Relaxed structures: Pm-3m TiIr3(100) on Pm-3m Ti3AlN(100)

5 cells of TiIr3(100) on 4 of Ti3AlN(100), with [02-1] along [010]; the film is strained by −4.3% and −4.3% in the plane and +3.4% along its normal. The learned potential PET-MAD placed the film on the substrate, for up to three pairs of terminations. DFT then relaxed up to 6 Å on each side of the interface, with the rest of the substrate held and the rest of the film rigid, and the same atoms of each slab alone.

The interface (12 Al, 45 Ir, 12 N and 51 Ti atoms), relaxed in r2SCAN+rVV10:
120
Lattice="8.2193 0 0 0 8.2193 0 0 0 35.84" pbc="T T F"
Ti 2.052 2.057 6.694
Ti 6.162 2.057 6.694
Ti 2.052 6.167 6.694
Ti 6.162 6.167 6.694
Al 0.002 0.002 6.759
Al 4.111 0.002 6.759
Al 0.002 4.112 6.759
Al 4.111 4.112 6.759
Ti 2.056 0 8.715
Ti 6.165 0 8.715
N 2.056 2.055 8.702
Ti 4.109 2.054 8.712
N 6.166 2.055 8.702
Ti 8.218 2.054 8.712
Ti 2.056 4.11 8.715
Ti 6.165 4.11 8.715
N 2.056 6.164 8.702
Ti 4.109 6.164 8.712
N 6.166 6.164 8.702
Ti 8.218 6.164 8.712
Al 0.002 0.001 10.773
Al 4.112 0.001 10.773
Ti 2.057 2.056 10.753
Ti 6.166 2.056 10.753
Al 0.002 4.111 10.773
Al 4.112 4.111 10.773
Ti 2.057 6.166 10.753
Ti 6.166 6.166 10.753
Ti 2.238 0.009 12.831
Ti 0.009 1.878 12.828
N 2.058 2.057 12.838
N 6.168 2.057 12.782
Ti 4.107 2.236 12.829
Ti 1.878 4.105 12.83
Ti 6.346 4.117 12.829
Ti 4.12 5.987 12.83
N 2.058 6.167 12.777
N 6.168 6.167 12.838
Ti 8.215 6.346 12.831
Ti 5.989 8.216 12.828
Ti 6.168 2.057 14.831
Ti 2.059 6.167 14.815
Al 0 0.006 14.856
Al 4.117 0.006 14.856
Ti 2.059 2.058 14.944
Al 0.001 4.108 14.856
Al 4.118 4.11 14.856
Ti 6.17 6.167 14.944
N 6.17 2.061 16.733
N 2.059 6.17 16.734
N 2.061 2.061 16.997
N 6.17 6.17 16.997
Ti 5.671 0.039 17.219
Ti 8.191 1.562 17.218
Ti 4.149 2.559 17.22
Ti 1.575 4.143 17.172
Ti 6.668 4.081 17.218
Ti 4.087 5.685 17.171
Ti 0.034 6.656 17.173
Ti 2.546 8.196 17.172
Ir 2.061 2.06 19.148
Ir 6.171 6.17 19.148
Ir 7.03 0.444 19.306
Ir 4.554 1.201 19.306
Ir 7.787 2.92 19.306
Ir 5.311 3.677 19.306
Ir 2.909 4.521 19.271
Ir 0.412 5.322 19.272
Ir 3.71 7.018 19.272
Ir 1.214 7.819 19.272
Ti 2.061 6.17 21.241
Ir 2.865 0.455 21.251
Ti 0.426 1.229 21.296
Ir 6.171 2.061 21.265
Ti 3.696 2.893 21.296
Ir 1.258 3.666 21.251
Ti 7.003 4.535 21.296
Ir 4.565 5.367 21.251
Ir 7.776 6.974 21.251
Ti 5.339 7.805 21.296
Ir 6.991 0.413 23.282
Ir 4.524 1.241 23.282
Ir 2.062 2.061 23.289
Ir 7.818 2.881 23.282
Ir 5.351 3.708 23.282
Ir 2.885 4.529 23.265
Ir 0.42 5.346 23.265
Ir 6.171 6.17 23.289
Ir 3.703 6.994 23.265
Ir 1.238 7.812 23.265
Ti 0.417 1.24 25.235
Ti 3.705 2.884 25.235
Ti 6.993 4.527 25.235
Ti 2.061 6.171 25.235
Ti 5.349 7.815 25.235
Ir 2.883 0.416 25.294
Ir 6.171 2.06 25.294
Ir 1.239 3.704 25.294
Ir 4.527 5.348 25.294
Ir 7.815 6.992 25.294
Ir 6.994 0.416 27.259
Ir 4.53 1.238 27.261
Ir 2.062 2.06 27.259
Ir 7.818 2.882 27.261
Ir 5.35 3.704 27.259
Ir 2.886 4.526 27.261
Ir 0.419 5.348 27.259
Ir 6.174 6.17 27.261
Ir 3.706 6.992 27.259
Ir 1.242 7.813 27.261
Ti 0.419 1.239 29.134
Ti 3.706 2.883 29.134
Ti 6.994 4.527 29.134
Ti 2.063 6.17 29.134
Ti 5.35 7.814 29.134
Ir 2.886 0.416 29.246
Ir 6.173 2.06 29.246
Ir 1.242 3.704 29.246
Ir 4.529 5.348 29.246
Ir 7.817 6.991 29.246

The strained slab of Pm-3m TiIr3(100) alone (45 Ir and 15 Ti atoms), relaxed in r2SCAN+rVV10:
60
Lattice="8.2193 0 0 0 8.2193 0 0 0 23.04" pbc="T T F"
Ir 6.995 0.419 6.544
Ir 4.53 1.241 6.544
Ir 2.064 2.063 6.544
Ir 7.817 2.885 6.544
Ir 5.351 3.707 6.544
Ir 2.886 4.529 6.544
Ir 0.42 5.351 6.544
Ir 6.173 6.173 6.544
Ir 3.707 6.995 6.544
Ir 1.242 7.816 6.544
Ti 0.42 1.241 8.435
Ti 3.708 2.885 8.435
Ti 6.995 4.529 8.435
Ti 2.063 6.173 8.435
Ti 5.351 7.816 8.435
Ir 2.885 0.419 8.475
Ir 6.173 2.063 8.475
Ir 1.242 3.707 8.475
Ir 4.529 5.351 8.475
Ir 7.817 6.995 8.475
Ir 6.995 0.419 10.474
Ir 4.529 1.241 10.474
Ir 2.064 2.063 10.474
Ir 7.817 2.885 10.474
Ir 5.351 3.707 10.474
Ir 2.885 4.529 10.474
Ir 0.42 5.351 10.474
Ir 6.173 6.173 10.474
Ir 3.708 6.995 10.474
Ir 1.242 7.817 10.474
Ti 0.419 1.242 12.434
Ti 3.707 2.886 12.434
Ti 6.995 4.53 12.434
Ti 2.063 6.174 12.434
Ti 5.351 7.818 12.434
Ir 2.885 0.419 12.492
Ir 6.173 2.063 12.492
Ir 1.241 3.706 12.492
Ir 4.529 5.35 12.492
Ir 7.817 6.994 12.492
Ir 6.996 0.418 14.457
Ir 4.532 1.24 14.46
Ir 2.064 2.062 14.457
Ir 7.82 2.884 14.46
Ir 5.352 3.706 14.457
Ir 2.888 4.528 14.46
Ir 0.421 5.35 14.457
Ir 6.176 6.172 14.46
Ir 3.708 6.994 14.457
Ir 1.244 7.816 14.46
Ti 0.421 1.241 16.333
Ti 3.708 2.885 16.333
Ti 6.996 4.529 16.333
Ti 2.065 6.173 16.333
Ti 5.352 7.817 16.333
Ir 2.888 0.418 16.444
Ir 6.175 2.062 16.444
Ir 1.244 3.706 16.444
Ir 4.532 5.35 16.444
Ir 7.819 6.994 16.444

The interface (12 Al, 45 Ir, 12 N and 51 Ti atoms), relaxed in r2SCAN+rVV10:
120
Lattice="8.2193 0 0 0 8.2193 0 0 0 35.84" pbc="T T F"
N 2.054 2.054 6.718
N 6.164 2.054 6.718
N 2.054 6.164 6.718
N 6.164 6.164 6.718
Ti 2.051 0 7.054
Ti 6.161 0 7.054
Ti 4.106 2.057 7.051
Ti 8.216 2.057 7.051
Ti 2.051 4.109 7.054
Ti 6.161 4.109 7.054
Ti 4.106 6.167 7.051
Ti 8.216 6.167 7.051
Al 4.108 0.002 8.91
Al 8.218 0.002 8.91
Ti 2.052 2.058 8.918
Ti 6.162 2.058 8.918
Al 4.108 4.112 8.91
Al 8.218 4.112 8.91
Ti 2.052 6.167 8.918
Ti 6.162 6.167 8.918
Ti 2.054 0.001 10.967
Ti 6.163 0.001 10.967
N 2.051 2.055 10.969
Ti 4.105 2.052 10.966
N 6.161 2.055 10.969
Ti 8.214 2.052 10.966
Ti 2.054 4.111 10.967
Ti 6.163 4.111 10.967
N 2.051 6.165 10.969
Ti 4.105 6.162 10.966
N 6.161 6.165 10.969
Ti 8.214 6.162 10.966
Al 8.198 0.006 13.023
Ti 6.13 2.043 13.031
Ti 2.088 2.073 13.037
Al 4.088 4.111 13.029
Al 8.215 4.106 12.977
Ti 2.018 6.15 13.035
Ti 6.198 6.18 13.036
Al 4.106 8.215 12.977
Ti 2.302 0.023 15.006
Ti 6.419 4.133 15.007
Ti 5.906 0.016 15.081
Ti 8.16 1.822 15.114
N 1.988 2.054 15.135
N 6.106 2.102 15.134
Ti 1.779 4.142 15.08
Ti 4.046 5.931 15.111
N 6.095 6.154 15.143
Ti 4.052 2.333 15.234
N 2 6.225 15.155
Ti 8.16 6.434 15.19
Al 4.326 0.065 17.189
Ti 1.905 1.64 17.234
Ti 6.084 2.578 17.237
Al 0.255 4.238 17.226
Al 7.522 0.028 17.303
Al 3.416 4.202 17.292
Ti 6.014 5.743 17.269
Ti 1.904 6.752 17.289
Ir 3.968 2.156 18.674
Ir 8.055 6.255 18.897
Ir 0.688 0.489 19.299
Ir 6.41 1.31 19.339
Ir 1.48 3.006 19.292
Ir 7.201 3.809 19.292
Ir 4.769 4.611 19.303
Ir 2.317 5.429 19.33
Ir 5.575 7.118 19.306
Ir 3.132 7.925 19.299
Ir 2.31 1.355 21.241
Ti 8.057 2.161 21.229
Ir 5.576 2.975 21.244
Ir 0.633 4.678 21.241
Ir 3.947 6.272 21.246
Ir 7.253 7.86 21.249
Ti 4.764 0.539 21.302
Ti 3.119 3.778 21.3
Ti 6.403 5.448 21.265
Ti 1.488 7.106 21.267
Ir 0.665 0.523 23.261
Ir 6.416 1.332 23.259
Ir 3.944 2.162 23.269
Ir 1.473 2.993 23.26
Ir 7.225 3.801 23.262
Ir 4.767 4.631 23.271
Ir 2.303 5.446 23.271
Ir 8.055 6.27 23.278
Ir 5.585 7.096 23.275
Ir 3.123 7.912 23.269
Ti 4.766 0.52 25.227
Ti 8.054 2.163 25.227
Ti 3.122 3.807 25.227
Ti 6.41 5.451 25.227
Ti 1.478 7.095 25.227
Ir 2.3 1.34 25.285
Ir 5.588 2.984 25.285
Ir 0.656 4.628 25.285
Ir 3.944 6.271 25.285
Ir 7.232 7.915 25.285
Ir 0.66 0.518 27.253
Ir 6.411 1.34 27.25
Ir 3.947 2.162 27.253
Ir 1.48 2.984 27.25
Ir 7.235 3.806 27.253
Ir 4.767 4.628 27.25
Ir 2.304 5.449 27.253
Ir 8.055 6.271 27.25
Ir 5.591 7.093 27.253
Ir 3.124 7.915 27.25
Ti 4.767 0.519 29.126
Ti 8.055 2.163 29.126
Ti 3.124 3.807 29.126
Ti 6.411 5.45 29.126
Ti 1.48 7.094 29.126
Ir 2.303 1.34 29.237
Ir 5.591 2.983 29.237
Ir 0.659 4.627 29.237
Ir 3.947 6.271 29.237
Ir 7.234 7.915 29.237

The interface (12 Al, 45 Ir, 12 N and 51 Ti atoms), relaxed in r2SCAN+rVV10:
120
Lattice="8.2193 0 0 0 8.2193 0 0 0 35.84" pbc="T T F"
Al 0.002 0.002 6.736
Al 4.111 0.002 6.736
Ti 2.052 2.057 6.671
Ti 6.162 2.057 6.671
Al 0.002 4.112 6.736
Al 4.111 4.112 6.736
Ti 2.052 6.167 6.671
Ti 6.162 6.167 6.671
Ti 2.056 0 8.691
Ti 6.165 0 8.691
N 2.056 2.055 8.678
Ti 4.109 2.054 8.689
N 6.166 2.055 8.678
Ti 8.218 2.054 8.689
Ti 2.056 4.11 8.691
Ti 6.165 4.11 8.691
N 2.056 6.164 8.678
Ti 4.109 6.164 8.689
N 6.166 6.164 8.678
Ti 8.218 6.164 8.689
Al 0.002 0.001 10.749
Al 4.112 0.001 10.749
Ti 2.057 2.056 10.729
Ti 6.166 2.056 10.729
Al 0.002 4.111 10.749
Al 4.112 4.111 10.749
Ti 2.057 6.166 10.729
Ti 6.166 6.166 10.729
Ti 2.239 0.007 12.805
Ti 0.007 1.875 12.805
N 2.057 2.057 12.806
N 6.167 2.057 12.757
Ti 4.107 2.238 12.805
Ti 1.875 4.106 12.805
Ti 6.35 4.123 12.799
Ti 4.123 5.983 12.799
N 2.057 6.167 12.757
N 6.167 6.166 12.842
Ti 8.21 6.35 12.799
Ti 5.983 8.21 12.799
Al 0.009 0 14.815
Al 4.114 0.009 14.815
Ti 6.167 2.057 14.796
Al -0.001 4.105 14.814
Al 4.105 4.115 14.814
Ti 2.057 6.166 14.796
Ti 2.057 2.058 14.913
Ti 6.167 6.167 14.98
N 6.166 2.058 16.724
N 2.056 6.169 16.724
N 2.056 2.059 17.01
Ti 8.182 1.603 17.112
Ti 4.15 2.514 17.112
Ti 1.601 4.152 17.112
N 6.166 6.168 17.057
Ti 2.512 8.184 17.112
Ti 5.598 0.034 17.158
Ti 6.734 4.083 17.158
Ti 4.081 5.6 17.158
Ti 0.032 6.737 17.158
Ir 6.165 6.168 19.116
Ti 2.056 2.059 19.226
Ir 4.512 1.211 19.3
Ir 7.819 2.907 19.3
Ir 2.904 4.515 19.3
Ir 1.208 7.822 19.3
Ti 7.025 0.421 19.482
Ti 5.306 3.696 19.482
Ti 0.419 5.309 19.482
Ti 3.693 7.028 19.482
Ir 6.166 2.059 21.328
Ir 2.056 6.168 21.328
Ir 2.871 0.427 21.358
Ir 0.424 1.244 21.358
Ir 3.688 2.874 21.358
Ir 1.241 3.691 21.358
Ir 6.986 4.541 21.36
Ir 4.538 5.348 21.36
Ir 7.793 6.989 21.36
Ir 5.345 7.796 21.36
Ti 6.991 0.419 23.359
Ir 4.526 1.236 23.362
Ti 2.056 2.059 23.371
Ir 7.806 2.882 23.362
Ti 5.34 3.698 23.359
Ir 2.879 4.528 23.362
Ti 0.416 5.343 23.359
Ir 6.166 6.169 23.373
Ti 3.696 6.994 23.359
Ir 1.233 7.809 23.362
Ir 2.878 0.415 25.362
Ir 0.412 1.237 25.362
Ir 6.166 2.058 25.362
Ir 3.699 2.881 25.362
Ir 1.235 3.702 25.362
Ir 6.987 4.525 25.362
Ir 4.522 5.346 25.362
Ir 2.056 6.169 25.362
Ir 7.81 6.99 25.362
Ir 5.343 7.813 25.362
Ti 6.987 0.415 27.303
Ti 2.055 2.059 27.303
Ti 5.343 3.703 27.303
Ti 0.411 5.347 27.303
Ti 3.699 6.99 27.303
Ir 4.522 1.237 27.358
Ir 7.81 2.881 27.358
Ir 2.878 4.525 27.358
Ir 6.166 6.169 27.358
Ir 1.234 7.812 27.358
Ir 2.879 0.412 29.263
Ir 0.412 1.236 29.264
Ir 6.167 2.056 29.263
Ir 3.699 2.879 29.264
Ir 1.235 3.7 29.263
Ir 6.987 4.523 29.264
Ir 4.523 5.344 29.263
Ir 2.056 6.167 29.264
Ir 7.811 6.988 29.263
Ir 5.343 7.811 29.264

The strained slab of Pm-3m TiIr3(100) alone (45 Ir and 15 Ti atoms), relaxed in r2SCAN+rVV10:
60
Lattice="8.2193 0 0 0 8.2193 0 0 0 23.04" pbc="T T F"
Ir 4.521 1.24 6.537
Ir 7.809 2.883 6.537
Ir 2.878 4.527 6.537
Ir 6.165 6.171 6.537
Ir 1.234 7.815 6.537
Ti 6.987 0.417 6.612
Ti 2.055 2.061 6.612
Ti 5.343 3.705 6.612
Ti 0.412 5.349 6.612
Ti 3.699 6.993 6.612
Ir 2.878 0.418 8.54
Ir 0.412 1.24 8.541
Ir 6.165 2.061 8.54
Ir 3.699 2.883 8.541
Ir 1.234 3.705 8.54
Ir 6.987 4.527 8.541
Ir 4.521 5.349 8.54
Ir 2.055 6.171 8.541
Ir 7.809 6.993 8.54
Ir 5.343 7.815 8.541
Ti 6.987 0.418 10.549
Ir 4.521 1.24 10.537
Ti 2.055 2.061 10.549
Ir 7.809 2.883 10.537
Ti 5.343 3.705 10.549
Ir 2.877 4.527 10.537
Ti 0.412 5.349 10.549
Ir 6.165 6.171 10.537
Ti 3.699 6.993 10.549
Ir 1.234 7.815 10.537
Ir 2.878 0.417 12.542
Ir 0.411 1.24 12.542
Ir 6.166 2.061 12.542
Ir 3.699 2.884 12.542
Ir 1.234 3.705 12.542
Ir 6.987 4.528 12.542
Ir 4.522 5.349 12.542
Ir 2.055 6.172 12.542
Ir 7.809 6.993 12.542
Ir 5.343 7.815 12.542
Ti 6.986 0.418 14.483
Ir 4.521 1.24 14.538
Ti 2.055 2.062 14.483
Ir 7.809 2.884 14.538
Ti 5.343 3.705 14.483
Ir 2.878 4.527 14.538
Ti 0.411 5.349 14.483
Ir 6.165 6.171 14.538
Ti 3.699 6.993 14.483
Ir 1.234 7.815 14.538
Ir 2.879 0.415 16.443
Ir 0.411 1.238 16.444
Ir 6.166 2.059 16.443
Ir 3.699 2.882 16.444
Ir 1.235 3.703 16.443
Ir 6.987 4.526 16.444
Ir 4.522 5.346 16.443
Ir 2.055 6.17 16.444
Ir 7.81 6.99 16.443
Ir 5.343 7.814 16.444
